Relaxed structures from a DFT study of Al(acac) adsorbed on Cu(111)

They can include metastable forms and reference structures, such as a clean host or a free molecule. Learned potentials proposed many of the starting structures, and made any amorphous part.

A slab (AlC5Cu64H7O2), relaxed in rev-vdW-DF2 with the first 32 atoms held:
79
Lattice="10.2041 0 0 -5.102 8.837 0 0 0 25" pbc="T T F"
Cu 1.276 0.736 6
Cu 3.826 0.736 6
Cu 6.378 0.736 6
Cu 8.929 0.736 6
Cu 0 2.946 6
Cu 2.551 2.946 6
Cu 5.102 2.946 6
Cu 7.653 2.946 6
Cu -1.276 5.155 6
Cu 1.275 5.155 6
Cu 3.826 5.155 6
Cu 6.378 5.155 6
Cu -2.551 7.364 6
Cu 0 7.364 6
Cu 2.551 7.364 6
Cu 5.102 7.364 6
Cu 0 0 8.083
Cu 2.551 0 8.083
Cu 5.102 0 8.083
Cu 7.653 0 8.083
Cu -1.276 2.209 8.083
Cu 1.275 2.209 8.083
Cu 3.826 2.209 8.083
Cu 6.378 2.209 8.083
Cu -2.551 4.418 8.083
Cu 0 4.418 8.083
Cu 2.551 4.418 8.083
Cu 5.102 4.418 8.083
Cu -3.827 6.628 8.083
Cu -1.276 6.628 8.083
Cu 1.276 6.628 8.083
Cu 3.826 6.628 8.083
Cu 2.511 1.487 10.149
Cu 1.235 3.695 10.108
Cu 3.796 3.707 10.143
Cu -0.036 5.906 10.148
Cu 2.522 5.911 10.145
Cu -0.035 1.499 10.167
Cu 5.07 1.491 10.155
Cu 7.623 1.492 10.162
Cu -1.3 3.696 10.165
Cu 6.35 3.702 10.156
Cu -2.581 5.906 10.162
Cu 5.07 5.913 10.159
Cu -3.863 8.122 10.16
Cu -1.311 8.117 10.155
Cu 1.244 8.12 10.156
Cu 3.796 8.122 10.154
Cu 1.233 0.76 12.236
Cu 3.79 0.756 12.216
Cu 6.336 0.756 12.233
Cu 8.883 0.752 12.235
Cu 2.524 2.97 12.169
Cu 5.067 2.966 12.214
Cu 7.608 2.964 12.234
Cu -1.312 5.174 12.243
Cu 1.244 5.186 12.173
Cu 3.786 5.176 12.239
Cu 6.336 5.177 12.226
Cu -2.592 7.386 12.221
Cu -0.039 7.388 12.218
Cu 2.513 7.391 12.221
Cu 5.059 7.386 12.23
Cu -0.06 2.955 12.277
Al 1.206 3.687 14.176
H 4.98 2.245 15.315
O 2.322 2.749 15.283
O 1.104 5.122 15.306
H 2.241 7.576 15.358
C 3.289 3.352 15.912
C 2.166 5.547 15.929
C 3.271 4.726 16.195
C 4.456 2.492 16.259
C 2.153 6.992 16.295
H 4.109 1.54 16.683
H 4.134 5.163 16.695
H 1.184 7.258 16.741
H 5.16 2.986 16.938
H 2.975 7.266 16.965

A slab (AlC5Cu64H7O2), relaxed in rev-vdW-DF2 with the first 32 atoms held:
79
Lattice="10.2041 0 0 -5.102 8.837 0 0 0 25" pbc="T T F"
Cu 1.276 0.736 6
Cu 3.826 0.736 6
Cu 6.378 0.736 6
Cu 8.929 0.736 6
Cu 0 2.946 6
Cu 2.551 2.946 6
Cu 5.102 2.946 6
Cu 7.653 2.946 6
Cu -1.276 5.155 6
Cu 1.275 5.155 6
Cu 3.826 5.155 6
Cu 6.378 5.155 6
Cu -2.551 7.364 6
Cu 0 7.364 6
Cu 2.551 7.364 6
Cu 5.102 7.364 6
Cu 0 0 8.083
Cu 2.551 0 8.083
Cu 5.102 0 8.083
Cu 7.653 0 8.083
Cu -1.276 2.209 8.083
Cu 1.275 2.209 8.083
Cu 3.826 2.209 8.083
Cu 6.378 2.209 8.083
Cu -2.551 4.418 8.083
Cu 0 4.418 8.083
Cu 2.551 4.418 8.083
Cu 5.102 4.418 8.083
Cu -3.827 6.628 8.083
Cu -1.276 6.628 8.083
Cu 1.276 6.628 8.083
Cu 3.826 6.628 8.083
Cu 5.069 1.49 10.149
Cu 6.341 3.698 10.143
Cu -2.579 5.909 10.123
Cu 5.064 5.917 10.139
Cu -3.867 8.12 10.14
Cu -1.31 8.123 10.147
Cu -0.033 1.488 10.163
Cu 2.515 1.491 10.162
Cu 7.622 1.487 10.155
Cu -1.308 3.701 10.159
Cu 1.243 3.701 10.161
Cu 3.793 3.704 10.162
Cu -0.033 5.909 10.16
Cu 2.521 5.912 10.163
Cu 1.247 8.12 10.155
Cu 3.804 8.113 10.169
Cu 1.234 0.756 12.236
Cu 3.791 0.76 12.22
Cu 6.336 0.759 12.228
Cu 8.885 0.762 12.235
Cu -0.04 2.97 12.229
Cu 2.511 2.969 12.231
Cu 5.063 2.962 12.218
Cu 7.614 2.962 12.216
Cu -1.32 5.179 12.242
Cu 1.234 5.177 12.23
Cu 3.79 5.181 12.235
Cu 6.347 5.163 12.167
Cu -2.579 7.385 12.177
Cu -0.035 7.388 12.216
Cu 2.507 7.388 12.235
Cu 5.049 7.397 12.283
Al 6.312 6.631 14.177
H 6.944 2.649 15.349
O 6.053 5.204 15.295
O -2.703 7.444 15.305
H -0.009 7.683 15.368
C 7.057 4.672 15.93
C -1.807 6.742 15.938
C -1.968 5.376 16.214
C 6.893 3.234 16.287
C -0.563 7.477 16.304
H 5.893 3.063 16.71
H -1.161 4.851 16.721
H -0.819 8.454 16.739
H 7.67 2.877 16.973
H 0.081 6.908 16.983

A slab (AlC5Cu64H7O2), relaxed in rev-vdW-DF2 with the first 32 atoms held:
79
Lattice="10.2041 0 0 -5.102 8.837 0 0 0 25" pbc="T T F"
Cu 1.276 0.736 6
Cu 3.826 0.736 6
Cu 6.378 0.736 6
Cu 8.929 0.736 6
Cu 0 2.946 6
Cu 2.551 2.946 6
Cu 5.102 2.946 6
Cu 7.653 2.946 6
Cu -1.276 5.155 6
Cu 1.275 5.155 6
Cu 3.826 5.155 6
Cu 6.378 5.155 6
Cu -2.551 7.364 6
Cu 0 7.364 6
Cu 2.551 7.364 6
Cu 5.102 7.364 6
Cu 0 0 8.083
Cu 2.551 0 8.083
Cu 5.102 0 8.083
Cu 7.653 0 8.083
Cu -1.276 2.209 8.083
Cu 1.275 2.209 8.083
Cu 3.826 2.209 8.083
Cu 6.378 2.209 8.083
Cu -2.551 4.418 8.083
Cu 0 4.418 8.083
Cu 2.551 4.418 8.083
Cu 5.102 4.418 8.083
Cu -3.827 6.628 8.083
Cu -1.276 6.628 8.083
Cu 1.276 6.628 8.083
Cu 3.826 6.628 8.083
Cu 5.064 1.49 10.142
Cu 7.627 1.496 10.137
Cu 1.235 8.113 10.108
Cu -0.032 1.494 10.158
Cu 2.521 1.488 10.163
Cu -1.306 3.704 10.154
Cu 1.239 3.704 10.16
Cu 3.79 3.701 10.155
Cu 6.347 3.703 10.156
Cu -2.582 5.911 10.162
Cu -0.035 5.917 10.165
Cu 2.51 5.91 10.155
Cu 5.069 5.91 10.157
Cu -3.856 8.12 10.157
Cu -1.3 8.115 10.164
Cu 3.79 8.124 10.152
Cu 1.234 0.758 12.226
Cu 3.794 0.754 12.242
Cu 6.351 0.778 12.152
Cu 8.885 0.764 12.234
Cu -0.042 2.967 12.23
Cu 2.511 2.966 12.222
Cu 5.062 2.973 12.215
Cu 7.615 2.974 12.224
Cu -1.322 5.17 12.234
Cu 1.232 5.176 12.238
Cu 3.787 5.178 12.22
Cu 6.334 5.176 12.233
Cu -2.597 7.383 12.234
Cu 2.511 7.391 12.195
Cu 5.063 7.387 12.217
Cu -0.059 7.367 12.271
Al 1.107 8.226 14.174
O 5.794 0.768 15.304
O 2.379 7.539 15.294
H 6.393 3.404 15.398
H 5.079 7.589 15.365
C 3.189 8.327 15.941
C 6.73 1.399 15.953
C 7.978 0.825 16.235
C 6.408 2.805 16.329
C 4.505 7.728 16.302
H 4.357 6.727 16.732
H 8.721 1.429 16.754
H 5.395 2.858 16.754
H 7.141 3.236 17.02
H 5.085 8.36 16.985

A slab (AlC5Cu64H7O2), relaxed in rev-vdW-DF2 with the first 32 atoms held:
79
Lattice="10.2041 0 0 -5.102 8.837 0 0 0 25" pbc="T T F"
Cu 1.276 0.736 6
Cu 3.826 0.736 6
Cu 6.378 0.736 6
Cu 8.929 0.736 6
Cu 0 2.946 6
Cu 2.551 2.946 6
Cu 5.102 2.946 6
Cu 7.653 2.946 6
Cu -1.276 5.155 6
Cu 1.275 5.155 6
Cu 3.826 5.155 6
Cu 6.378 5.155 6
Cu -2.551 7.364 6
Cu 0 7.364 6
Cu 2.551 7.364 6
Cu 5.102 7.364 6
Cu 0 0 8.083
Cu 2.551 0 8.083
Cu 5.102 0 8.083
Cu 7.653 0 8.083
Cu -1.276 2.209 8.083
Cu 1.275 2.209 8.083
Cu 3.826 2.209 8.083
Cu 6.378 2.209 8.083
Cu -2.551 4.418 8.083
Cu 0 4.418 8.083
Cu 2.551 4.418 8.083
Cu 5.102 4.418 8.083
Cu -3.827 6.628 8.083
Cu -1.276 6.628 8.083
Cu 1.276 6.628 8.083
Cu 3.826 6.628 8.083
Cu 7.613 1.485 10.108
Cu -1.302 3.705 10.139
Cu 6.34 3.698 10.143
Cu -0.035 1.496 10.15
Cu 2.521 1.492 10.157
Cu 5.078 1.487 10.164
Cu 1.244 3.703 10.158
Cu 3.796 3.697 10.163
Cu -2.582 5.912 10.156
Cu -0.031 5.913 10.154
Cu 2.515 5.913 10.16
Cu 5.066 5.91 10.155
Cu -3.86 8.119 10.156
Cu -1.306 8.12 10.162
Cu 1.24 8.126 10.165
Cu 3.786 8.118 10.154
Cu 1.238 0.759 12.216
Cu 3.781 0.755 12.234
Cu 8.891 0.763 12.19
Cu -0.043 2.972 12.236
Cu 2.509 2.967 12.226
Cu 5.068 2.964 12.242
Cu 7.626 2.985 12.155
Cu -1.314 5.183 12.222
Cu 1.233 5.177 12.23
Cu 3.787 5.176 12.221
Cu 6.338 5.181 12.216
Cu -2.594 7.385 12.233
Cu -0.047 7.38 12.234
Cu 2.508 7.386 12.237
Cu 5.063 7.386 12.219
Cu 6.318 0.741 12.272
Al 7.507 1.575 14.175
O 8.747 0.836 15.298
O 7.153 2.975 15.299
H 1.242 0.767 15.377
H -2.333 5.581 15.374
C -0.614 1.591 15.944
C 8.117 3.567 15.944
C -0.866 2.94 16.23
C 0.673 0.935 16.311
C -2.347 4.989 16.309
H -0.098 3.512 16.746
H 6.847 5.091 16.73
H -4.623 8.78 16.744
H 1.278 1.542 16.994
H -1.597 5.393 16.999

A slab (AlC5Cu64H7O2), relaxed in rev-vdW-DF2 with the first 32 atoms held:
79
Lattice="10.2041 0 0 -5.102 8.837 0 0 0 25" pbc="T T F"
Cu 1.276 0.736 6
Cu 3.826 0.736 6
Cu 6.378 0.736 6
Cu 8.929 0.736 6
Cu 0 2.946 6
Cu 2.551 2.946 6
Cu 5.102 2.946 6
Cu 7.653 2.946 6
Cu -1.276 5.155 6
Cu 1.275 5.155 6
Cu 3.826 5.155 6
Cu 6.378 5.155 6
Cu -2.551 7.364 6
Cu 0 7.364 6
Cu 2.551 7.364 6
Cu 5.102 7.364 6
Cu 0 0 8.083
Cu 2.551 0 8.083
Cu 5.102 0 8.083
Cu 7.653 0 8.083
Cu -1.276 2.209 8.083
Cu 1.275 2.209 8.083
Cu 3.826 2.209 8.083
Cu 6.378 2.209 8.083
Cu -2.551 4.418 8.083
Cu 0 4.418 8.083
Cu 2.551 4.418 8.083
Cu 5.102 4.418 8.083
Cu -3.827 6.628 8.083
Cu -1.276 6.628 8.083
Cu 1.276 6.628 8.083
Cu 3.826 6.628 8.083
Cu 2.51 1.486 10.108
Cu 5.073 1.497 10.141
Cu 3.796 3.7 10.148
Cu -1.315 8.114 10.146
Cu -0.024 1.487 10.164
Cu 7.625 1.493 10.157
Cu -1.306 3.697 10.162
Cu 1.24 3.696 10.151
Cu 6.345 3.704 10.158
Cu -2.588 5.912 10.16
Cu -0.035 5.907 10.154
Cu 2.52 5.91 10.157
Cu 5.071 5.912 10.154
Cu -3.861 8.127 10.167
Cu 1.244 8.118 10.155
Cu 3.797 8.12 10.162
Cu 3.804 0.761 12.162
Cu 6.343 0.757 12.215
Cu 8.884 0.755 12.233
Cu -0.038 2.966 12.244
Cu 2.517 2.973 12.183
Cu 5.063 2.965 12.237
Cu 7.612 2.968 12.226
Cu -1.316 5.177 12.222
Cu 1.237 5.177 12.219
Cu 3.789 5.18 12.222
Cu 6.335 5.177 12.23
Cu -2.593 7.389 12.235
Cu -0.036 7.383 12.215
Cu 2.51 7.383 12.233
Cu 5.057 7.38 12.235
Cu 1.214 0.748 12.275
Al 2.506 1.431 14.175
O 3.532 0.396 15.283
O 2.523 2.865 15.311
H 1.038 8.507 15.328
H 3.857 5.213 15.381
C 4.544 0.911 15.921
C 3.615 3.194 15.941
C 4.642 2.28 16.21
C 3.724 4.634 16.314
C 0.528 8.789 16.27
H 5.536 2.639 16.717
H 0.098 7.865 16.683
H 2.782 4.977 16.766
H 6.367 0.379 16.96
H 4.569 4.834 16.983
